Relaxed crystal structures

Al2O2(CN2) (Cmc21), relaxed in r2SCAN+rVV10:
{"group": "Cmc2_1", "cell": {"a": 14.65, "b": 5.445, "c": 4.891}, "sites": [["Al", "8b", 0.1947, 0.1642, 0.2815], ["O", "8b", 0.2272, 0.1227, 0.6292], ["N", "8b", 0.0824, 0.246, 0.1973], ["C", "4a", 0, 0.2421, 0.2026]]}

Al6ON5Cl (Cc), relaxed in r2SCAN+rVV10:
{"group": "Cc", "cell": {"a": 23.194, "b": 5.419, "c": 4.991, "beta": 89.63}, "sites": [["Al", "4a", 0.002, 0.1425, 0.01], ["N", "4a", 0.0008, 0.1621, 0.3677], ["Al", "4a", 0.0615, 0.6651, -0.0054], ["N", "4a", 0.0641, 0.6643, 0.3748], ["Al", "4a", 0.1292, 0.1655, -0.0033], ["N", "4a", 0.1323, 0.166, 0.3775], ["Al", "4a", 0.1963, 0.6659, -0.0026], ["N", "4a", 0.198, 0.6659, 0.3786], ["Al", "4a", 0.2625, 0.1655, -0.0018], ["N", "4a", 0.2669, 0.1627, 0.3771], ["Al", "4a", 0.3293, 0.6599, 0.0064], ["O", "4a", 0.3211, 0.6415, 0.3618], ["Cl", "4a", 0.409, 0.8063, 0.855]]}

Hf2AlN (P63/mmc), relaxed in r2SCAN+rVV10:
{"group": "P6_3/mmc", "cell": {"a": 3.176, "c": 14.213}, "sites": [["Hf", "4f", "1/3", "2/3", 0.0897], ["Al", "2d", "1/3", "2/3", 0.75], ["N", "2a", 0, 0, 0]]}

KAl6O2N5 (P-4m2), relaxed in r2SCAN+rVV10:
{"group": "P-4m2", "cell": {"a": 3.06, "c": 16.597}, "sites": [["K", "1a", 0, 0, 0], ["Al", "2g", 0, 0.5, 0.1691], ["Al", "2g", 0, 0.5, 0.4337], ["Al", "2g", 0, 0.5, 0.699], ["O", "2f", 0.5, 0.5, 0.1103], ["N", "1d", 0, 0, 0.5], ["N", "2e", 0, 0, 0.2347], ["N", "2f", 0.5, 0.5, 0.3673]]}

CsAl6O2N5 (I-42m), relaxed in r2SCAN+rVV10:
{"group": "I-42m", "cell": {"a": 4.331, "c": 38.557}, "sites": [["N", "2a", 0, 0, 0], ["N", "2b", 0, 0, 0.5], ["Al", "8i", 0.2501, 0.2501, 0.0285], ["N", "8h", 0, 0.5, 0.0571], ["Al", "8i", 0.249, 0.249, 0.9144], ["N", "4e", 0, 0, 0.1145], ["N", "4e", 0, 0, 0.3862], ["Al", "8i", 0.2543, 0.2543, 0.1424], ["O", "8h", 0, 0.5, 0.1674], ["Cs", "4e", 0, 0, 0.216]]}

RbAl6O2N5 (P-4m2), relaxed in r2SCAN+rVV10:
{"group": "P-4m2", "cell": {"a": 3.079, "c": 16.79}, "sites": [["Rb", "1a", 0, 0, 0], ["Al", "2g", 0, 0.5, 0.175], ["Al", "2g", 0, 0.5, 0.4348], ["Al", "2g", 0, 0.5, 0.6955], ["O", "2f", 0.5, 0.5, 0.1175], ["N", "1d", 0, 0, 0.5], ["N", "2e", 0, 0, 0.2394], ["N", "2f", 0.5, 0.5, 0.3697]]}

Cs3Al12O4N10 (P-42m), relaxed in r2SCAN+rVV10:
{"group": "P-42m", "cell": {"a": 4.331, "c": 25.712}, "sites": [["N", "1a", 0, 0, 0], ["N", "1d", 0.5, 0.5, 0], ["Al", "4n", 0.2501, 0.2501, 0.0428], ["N", "4m", 0, 0.5, 0.0856], ["Al", "4n", 0.249, 0.249, 0.8715], ["N", "2g", 0, 0, 0.1716], ["N", "2h", 0.5, 0.5, 0.1706], ["Al", "4n", 0.2542, 0.2542, 0.2136], ["O", "4m", 0, 0.5, 0.2509], ["Cs", "2g", 0, 0, 0.3249], ["Cs", "1b", 0.5, 0.5, 0.5]]}

K3Al12O4N10 (P-42m), relaxed in r2SCAN+rVV10:
{"group": "P-42m", "cell": {"a": 4.323, "c": 23.813}, "sites": [["N", "1a", 0, 0, 0], ["N", "1d", 0.5, 0.5, 0], ["Al", "4n", 0.2502, 0.2502, 0.0464], ["N", "4m", 0, 0.5, 0.0926], ["Al", "4n", 0.2487, 0.2487, 0.8609], ["N", "2g", 0, 0, 0.1857], ["N", "2h", 0.5, 0.5, 0.1844], ["Al", "4n", 0.2553, 0.2553, 0.2313], ["O", "4m", 0, 0.5, 0.2715], ["K", "2g", 0, 0, 0.3373], ["K", "1b", 0.5, 0.5, 0.5]]}

K3Al12O4N10 (P-42m), relaxed in r2SCAN:
{"group": "P-42m", "cell": {"a": 4.33, "c": 24.658}, "sites": [["N", "1a", 0, 0, 0], ["N", "1d", 0.5, 0.5, 0], ["Al", "4n", 0.2502, 0.2502, 0.0448], ["N", "4m", 0, 0.5, 0.0894], ["Al", "4n", 0.2488, 0.2488, 0.8656], ["N", "2g", 0, 0, 0.1794], ["N", "2h", 0.5, 0.5, 0.1781], ["Al", "4n", 0.2552, 0.2552, 0.2235], ["O", "4m", 0, 0.5, 0.2622], ["K", "2g", 0, 0, 0.3265], ["K", "1b", 0.5, 0.5, 0.5]]}

Cs3Al12O5N9 (P-42m), relaxed in r2SCAN+rVV10:
{"group": "P-42m", "cell": {"a": 4.348, "c": 27.138}, "sites": [["O", "1a", 0, 0, 0], ["N", "1d", 0.5, 0.5, 0], ["Al", "4n", 0.2572, 0.2572, 0.0419], ["N", "4m", 0, 0.5, 0.0793], ["Al", "4n", 0.2494, 0.2494, 0.8777], ["N", "2g", 0, 0, 0.1602], ["N", "2h", 0.5, 0.5, 0.1598], ["Al", "4n", 0.2528, 0.2528, 0.2025], ["O", "4m", 0, 0.5, 0.2344], ["Cs", "2g", 0, 0, 0.3155], ["Cs", "1b", 0.5, 0.5, 0.5]]}

K3Al12O4N10 (I-42m), relaxed in r2SCAN+rVV10:
{"group": "I-42m", "cell": {"a": 4.325, "c": 89.156}, "sites": [["K", "2a", 0, 0, 0], ["K", "2b", 0, 0, 0.5], ["O", "8h", 0, 0.5, 0.0205], ["Al", "8i", 0.25, 0.25, 0.0315], ["N", "4e", 0, 0, 0.0437], ["N", "4e", 0, 0, 0.4563], ["Al", "8i", 0.25, 0.25, 0.9439], ["N", "8h", 0, 0.5, 0.0684], ["Al", "8i", 0.25, 0.25, 0.0808], ["N", "4e", 0, 0, 0.0931], ["N", "4e", 0, 0, 0.4069], ["Al", "8i", 0.2502, 0.2502, 0.8945], ["N", "8h", 0, 0.5, 0.1178], ["Al", "8i", 0.2487, 0.2487, 0.1303], ["N", "4e", 0, 0, 0.1427], ["N", "4e", 0, 0, 0.3577], ["Al", "8i", 0.2552, 0.2552, 0.8451], ["O", "8h", 0, 0.5, 0.1656], ["K", "4e", 0, 0, 0.1833], ["K", "4e", 0, 0, 0.2704]]}

K3Al12O4N10 (I-4m2), relaxed in r2SCAN+rVV10:
{"group": "I-4m2", "cell": {"a": 3.075, "c": 74.128}, "sites": [["K", "2a", 0, 0, 0], ["O", "4e", 0, 0, 0.4753], ["Al", "4f", 0, 0.5, 0.0378], ["N", "4e", 0, 0, 0.0524], ["Al", "4f", 0, 0.5, 0.9329], ["N", "4e", 0, 0, 0.4181], ["Al", "4f", 0, 0.5, 0.0967], ["N", "4e", 0, 0, 0.1115], ["Al", "4f", 0, 0.5, 0.8737], ["N", "4e", 0, 0, 0.359], ["Al", "4f", 0, 0.5, 0.1558], ["N", "4e", 0, 0, 0.1706], ["Al", "4f", 0, 0.5, 0.8148], ["O", "4e", 0, 0, 0.3017], ["K", "4e", 0, 0, 0.2229]]}

CsRbAl6O4N4 (C222), relaxed in r2SCAN+rVV10:
{"group": "C222", "cell": {"a": 4.39, "b": 20.699, "c": 8.789}, "sites": [["Al", "2b", 0, 0.5, 0], ["Al", "2c", 0.5, 0, 0.5], ["Al", "4i", 0, 0, 0.2498], ["N", "8l", 0.7503, 0.0522, 0.1245], ["N", "8l", 0.2503, 0.0523, 0.3745], ["Al", "4g", 0, 0.1041, 0], ["Al", "4h", 0, 0.1038, 0.5], ["Al", "8l", 0.5003, 0.104, 0.2488], ["O", "8l", 0.2516, 0.1507, 0.1226], ["O", "8l", 0.7513, 0.1493, 0.373], ["Rb", "4k", 0.25, 0.25, 0.884], ["Cs", "4k", 0.25, 0.25, 0.3667]]}

CsKAl6O4N4 (C222), relaxed in r2SCAN+rVV10:
{"group": "C222", "cell": {"a": 4.357, "b": 20.623, "c": 8.737}, "sites": [["Al", "2b", 0, 0.5, 0], ["Al", "2c", 0.5, 0, 0.5], ["Al", "4i", 0, 0, 0.2495], ["N", "8l", 0.7507, 0.0528, 0.1241], ["N", "8l", 0.2506, 0.0529, 0.374], ["Al", "4g", 0, 0.1056, 0], ["Al", "4h", 0, 0.1048, 0.5], ["Al", "8l", 0.5005, 0.1052, 0.2478], ["O", "8l", 0.2531, 0.1532, 0.1206], ["O", "8l", 0.7521, 0.1505, 0.372], ["K", "4k", 0.25, 0.25, 0.8899], ["Cs", "4k", 0.25, 0.25, 0.3619]]}

CsKAl6O4N4 (C222), relaxed in r2SCAN:
{"group": "C222", "cell": {"a": 4.368, "b": 20.692, "c": 8.758}, "sites": [["Al", "2b", 0, 0.5, 0], ["Al", "2c", 0.5, 0, 0.5], ["Al", "4i", 0, 0, 0.2494], ["N", "8l", 0.7506, 0.0526, 0.1241], ["N", "8l", 0.2505, 0.0527, 0.374], ["Al", "4g", 0, 0.1052, 0], ["Al", "4h", 0, 0.1044, 0.5], ["Al", "8l", 0.5005, 0.1048, 0.2479], ["O", "8l", 0.253, 0.1526, 0.1208], ["O", "8l", 0.752, 0.1498, 0.3721], ["K", "4k", 0.25, 0.25, 0.8901], ["Cs", "4k", 0.25, 0.25, 0.3618]]}

CsKAl6O4N4 (P-421m), relaxed in r2SCAN+rVV10:
{"group": "P-42_1m", "cell": {"a": 4.299, "c": 22.871}, "sites": [["K", "2a", 0, 0, 0], ["O", "2c", 0, 0.5, 0.0802], ["O", "2c", 0, 0.5, 0.9199], ["Al", "4e", 0.2498, 0.7498, 0.8769], ["N", "4d", 0, 0, 0.1711], ["Al", "4e", 0.249, 0.749, 0.2195], ["N", "2c", 0, 0.5, 0.2684], ["N", "2c", 0, 0.5, 0.7327], ["Al", "4e", 0.2459, 0.7459, 0.6841], ["O", "4d", 0, 0, 0.3585], ["Cs", "2c", 0, 0.5, 0.4407]]}

CsKAl6O4N4 (I-42d), relaxed in r2SCAN+rVV10:
{"group": "I-42d", "cell": {"a": 4.361, "c": 41.301}, "sites": [["K", "4a", 0, 0, 0], ["Cs", "4b", 0, 0, 0.5], ["Al", "8d", 0.7498, 0.25, 0.125], ["Al", "16e", 0.2497, 0.2497, 0.0724], ["N", "8c", 0, 0, 0.0986], ["N", "8c", 0, 0, 0.4014], ["O", "8c", 0, 0, 0.2008], ["O", "8c", 0, 0, 0.2992]]}
